Relaxed crystal structures

AgInSnS4 (I-4), relaxed in r2SCAN+rVV10:
{"group": "I-4", "cell": {"a": 5.769, "c": 10.651}, "sites": [["In", "2a", 0, 0, 0], ["Ag", "2b", 0, 0, 0.5], ["Sn", "2d", 0, 0.5, 0.75], ["S", "8g", 0.2389, 0.2509, 0.1368]]}
